Relaxed structures from a DFT study of interstitial He at the I3 (T2) stacking fault on (0001) in Ge (P63/mmc)

They can include metastable forms, forms that only their symmetry keeps from distorting, and reference structures, such as a clean host or a free molecule. Many lattices were held, and may come from another functional. Learned potentials proposed many of the starting structures, and made any amorphous part.

A periodic cell with the fault and a point defect at one site (192 Ge and 1 He atoms), relaxed in r2SCAN:
193
Lattice="11.9986 -6.9274 0 0 13.8548 0 0 0 26.3789" pbc="T T T"
Ge 11.966 -6.898 0.017
Ge 6 -3.455 0.024
Ge 9.994 -3.452 0.021
Ge 4.033 0.028 0.015
Ge 8.004 0.01 0.021
Ge 11.997 0.002 0.023
Ge 2 3.474 0.021
Ge 6.003 3.477 0.024
Ge 9.999 3.472 0.021
Ge 4.001 6.931 0.022
Ge 7.993 6.938 0.021
Ge 2 10.361 0.015
He 1.999 -1.147 1.26
Ge 11.963 -6.9 2.502
Ge 6 -3.456 2.496
Ge 9.995 -3.453 2.493
Ge 4.033 0.027 2.5
Ge 8.005 0.009 2.493
Ge 11.997 0.001 2.496
Ge 2 3.472 2.493
Ge 6.004 3.475 2.496
Ge 9.999 3.471 2.493
Ge 4.001 6.929 2.493
Ge 7.993 6.936 2.493
Ge 2.001 10.359 2.501
Ge 9.977 -5.754 3.338
Ge 3.997 -2.301 3.317
Ge 7.997 -2.298 3.326
Ge 11.996 -2.307 3.326
Ge 1.998 1.16 3.315
Ge 6.019 1.172 3.339
Ge 10.001 1.162 3.326
Ge 4 4.622 3.326
Ge 8.001 4.628 3.326
Ge 2 8.065 3.339
Ge 5.995 8.089 3.326
Ge 0.001 11.552 3.317
Ge 9.994 -5.765 5.807
Ge 3.999 -2.304 5.791
Ge 7.998 -2.302 5.798
Ge 11.997 -2.306 5.798
Ge 1.999 1.16 5.789
Ge 6.003 1.162 5.807
Ge 9.999 1.16 5.798
Ge 3.999 4.623 5.798
Ge 8 4.625 5.798
Ge 1.999 8.082 5.807
Ge 5.997 8.087 5.799
Ge -0.001 11.55 5.79
Ge 5.999 -3.456 6.627
Ge 9.998 -3.455 6.633
Ge 0.001 0.006 6.624
Ge 4 0.006 6.624
Ge 8.003 0.006 6.633
Ge 11.997 0.003 6.632
Ge 2 3.468 6.627
Ge 6.001 3.473 6.632
Ge 10.001 3.47 6.628
Ge 4.002 6.931 6.633
Ge 7.997 6.933 6.633
Ge 2 10.397 6.625
Ge 5.998 -3.458 9.102
Ge 9.998 -3.458 9.106
Ge 0 0.005 9.099
Ge 3.999 0.005 9.099
Ge 8 0.005 9.106
Ge 1.999 3.468 9.101
Ge 5.999 3.47 9.105
Ge 9.999 3.469 9.102
Ge -0.001 6.931 9.105
Ge 4 6.931 9.107
Ge 7.997 6.932 9.107
Ge 1.999 10.396 9.099
Ge 9.998 -5.769 9.929
Ge 3.998 -2.304 9.928
Ge 7.997 -2.305 9.932
Ge 1.999 1.158 9.928
Ge 5.998 1.159 9.929
Ge 9.998 1.16 9.931
Ge -0.001 4.622 9.931
Ge 3.998 4.621 9.931
Ge 7.999 4.622 9.932
Ge 1.998 8.087 9.929
Ge 5.997 8.088 9.932
Ge 0 11.551 9.928
Ge 9.999 -5.768 12.382
Ge 3.999 -2.304 12.381
Ge 7.998 -2.305 12.384
Ge 2 1.159 12.381
Ge 5.999 1.159 12.382
Ge 9.999 1.16 12.383
Ge 0 4.623 12.383
Ge 3.999 4.622 12.383
Ge 8 4.623 12.383
Ge 1.999 8.087 12.381
Ge 5.998 8.088 12.384
Ge 0.001 11.551 12.381
Ge 7.999 -4.614 13.21
Ge 1.999 -1.15 13.209
Ge 5.998 -1.15 13.209
Ge 9.998 -1.15 13.209
Ge 0 2.313 13.209
Ge 3.998 2.313 13.21
Ge 7.998 2.313 13.21
Ge 1.999 5.778 13.209
Ge 5.998 5.777 13.209
Ge 9.999 5.777 13.21
Ge -0.001 9.242 13.209
Ge 3.997 9.242 13.21
Ge 7.999 -4.614 15.686
Ge 1.999 -1.149 15.687
Ge 5.997 -1.15 15.686
Ge 9.997 -1.15 15.687
Ge -0.001 2.313 15.686
Ge 3.998 2.314 15.687
Ge 7.997 2.314 15.687
Ge 1.999 5.779 15.686
Ge 5.998 5.778 15.686
Ge 9.999 5.778 15.687
Ge -0.001 9.242 15.686
Ge 3.998 9.242 15.687
Ge 9.999 -5.767 16.514
Ge 3.999 -2.303 16.516
Ge 7.998 -2.304 16.512
Ge 2 1.16 16.515
Ge 5.998 1.159 16.515
Ge 9.998 1.161 16.512
Ge 0 4.623 16.512
Ge 3.999 4.624 16.513
Ge 7.999 4.624 16.512
Ge 1.999 8.088 16.515
Ge 5.999 8.088 16.513
Ge 0 11.551 16.515
Ge 9.998 -5.767 18.967
Ge 3.997 -2.302 18.969
Ge 7.996 -2.303 18.964
Ge 11.997 -2.304 18.964
Ge 1.998 1.16 18.968
Ge 5.997 1.16 18.967
Ge 9.997 1.162 18.964
Ge 3.997 4.623 18.965
Ge 7.998 4.624 18.965
Ge 1.998 8.089 18.967
Ge 5.997 8.089 18.965
Ge -0.001 11.552 18.968
Ge 5.998 -3.457 19.794
Ge 9.997 -3.456 19.79
Ge -0.001 0.006 19.796
Ge 3.998 0.007 19.797
Ge 7.999 0.007 19.79
Ge 11.997 0.005 19.79
Ge 1.999 3.47 19.794
Ge 5.999 3.471 19.79
Ge 9.998 3.471 19.794
Ge 3.999 6.933 19.79
Ge 7.996 6.934 19.79
Ge 1.999 10.398 19.797
Ge 5.998 -3.455 22.268
Ge 9.997 -3.453 22.263
Ge 0 0.008 22.271
Ge 4 0.008 22.273
Ge 8.002 0.008 22.263
Ge 11.997 0.005 22.263
Ge 2 3.47 22.269
Ge 6 3.475 22.263
Ge 10 3.473 22.268
Ge 4.001 6.934 22.263
Ge 7.996 6.935 22.263
Ge 2 10.4 22.272
Ge 9.993 -5.763 23.089
Ge 3.999 -2.302 23.106
Ge 7.998 -2.3 23.097
Ge 11.997 -2.303 23.097
Ge 1.999 1.162 23.106
Ge 6.003 1.165 23.089
Ge 10 1.162 23.097
Ge 3.999 4.625 23.097
Ge 7.998 4.627 23.098
Ge 11.997 4.626 23.105
Ge 1.998 8.084 23.089
Ge 5.997 8.089 23.098
Ge 9.978 -5.754 25.556
Ge 3.998 -2.301 25.579
Ge 7.996 -2.298 25.569
Ge 11.995 -2.305 25.569
Ge 2 1.161 25.579
Ge 6.019 1.175 25.557
Ge 10.002 1.163 25.569
Ge 4.001 4.624 25.569
Ge 8 4.629 25.57
Ge 1.998 8.066 25.557
Ge 5.994 8.091 25.57
Ge 0.001 11.555 25.579
